Relaxed point defects in ThBi2 (P4/nmm)

Each is one defect in a periodic cell, named by the atoms that it adds and removes. Nearby atoms may have rearranged, and its site needn't be the most stable one. Unless it was free, the lattice is the bulk crystal's, which may come from another functional.

One Th vacancy (Bi32Th15), relaxed in r2SCAN+rVV10:
47
Lattice="-9.0384 -9.0384 0 0 9.0384 9.3217 -18.0769 18.0769 18.6434" pbc="T T T"
Th -7.909 -3.413 2.609
Th -3.365 1.13 2.609
Bi -10.153 -5.665 3.365
Bi -5.648 -1.131 3.396
Bi -3.389 5.649 5.916
Bi -7.909 1.13 5.961
Th -10.151 -1.113 6.744
Th -5.666 3.372 6.744
Bi -14.692 1.13 9.302
Bi -12.426 3.384 9.303
Bi -10.163 5.647 9.303
Bi -5.655 5.647 9.303
Bi -7.909 7.913 9.302
Bi -3.388 7.914 9.303
Bi -10.158 1.13 9.404
Bi -7.909 3.379 9.404
Th -12.428 5.649 11.91
Th -16.947 5.673 11.931
Th -12.452 10.168 11.931
Th -7.909 10.168 11.92
Bi -19.208 3.391 12.717
Bi -14.686 3.391 12.717
Bi -14.703 7.924 12.687
Bi -10.169 7.908 12.717
Bi -16.947 10.168 15.234
Bi -12.428 14.687 15.238
Bi -12.418 10.168 15.27
Bi -7.909 14.678 15.27
Th -19.214 7.901 16.015
Th -14.68 7.901 16.015
Th -14.68 12.435 16.015
Th -10.151 12.411 16.066
Bi -19.202 10.168 18.623
Bi -21.468 12.422 18.625
Bi -16.947 12.424 18.623
Bi -19.201 14.689 18.625
Bi -14.693 14.689 18.625
Bi -12.43 16.953 18.625
Bi -23.736 10.168 18.726
Bi -16.947 16.957 18.726
Th -21.466 14.687 21.232
Bi -23.742 12.412 22.008
Bi -19.191 16.963 22.008
Bi -21.476 19.207 24.592
Bi -16.947 23.735 24.592
Th -19.214 21.474 25.337
Th -23.743 16.964 25.387

One Bi vacancy (Bi31Th16), relaxed in r2SCAN+rVV10:
47
Lattice="-9.0384 -9.0384 0 0 9.0384 9.3217 -18.0769 18.0769 18.6434" pbc="T T T"
Th -7.91 -3.405 2.579
Th -3.404 1.13 2.599
Bi -10.188 -5.638 3.39
Bi -5.649 -1.152 3.385
Bi -3.379 5.669 5.931
Bi -7.87 1.13 5.967
Th -10.152 -1.131 6.743
Th -5.649 3.442 6.695
Bi -14.687 1.13 9.322
Bi -10.159 1.13 9.318
Bi -7.797 3.278 9.322
Bi -12.428 3.389 9.322
Bi -10.168 5.649 9.322
Bi -5.649 5.64 9.325
Bi -7.908 7.909 9.322
Bi -3.39 7.909 9.322
Th -16.948 5.665 11.901
Th -12.427 5.665 11.901
Th -12.375 10.168 11.948
Th -7.894 10.168 11.921
Bi -19.187 3.4 12.712
Bi -14.687 3.412 12.707
Bi -14.687 7.947 12.676
Bi -10.148 7.898 12.712
Bi -16.97 10.168 15.258
Bi -12.405 10.168 15.258
Bi -12.417 14.668 15.253
Bi -7.919 14.707 15.253
Th -14.687 7.923 16.044
Th -14.687 12.414 16.044
Th -19.223 7.908 16.064
Th -10.152 12.429 16.064
Bi -19.215 10.168 18.64
Bi -21.578 12.316 18.643
Bi -16.947 12.428 18.643
Bi -19.207 14.687 18.643
Bi -14.687 14.696 18.647
Bi -16.835 17.059 18.643
Bi -12.539 17.059 18.643
Th -21.465 14.671 21.222
Th -17 19.207 21.27
Bi -23.726 12.389 21.998
Bi -19.227 16.937 22.034
Bi -21.505 19.207 24.61
Bi -16.958 23.706 24.575
Th -23.726 16.895 25.339
Th -19.223 21.467 25.386
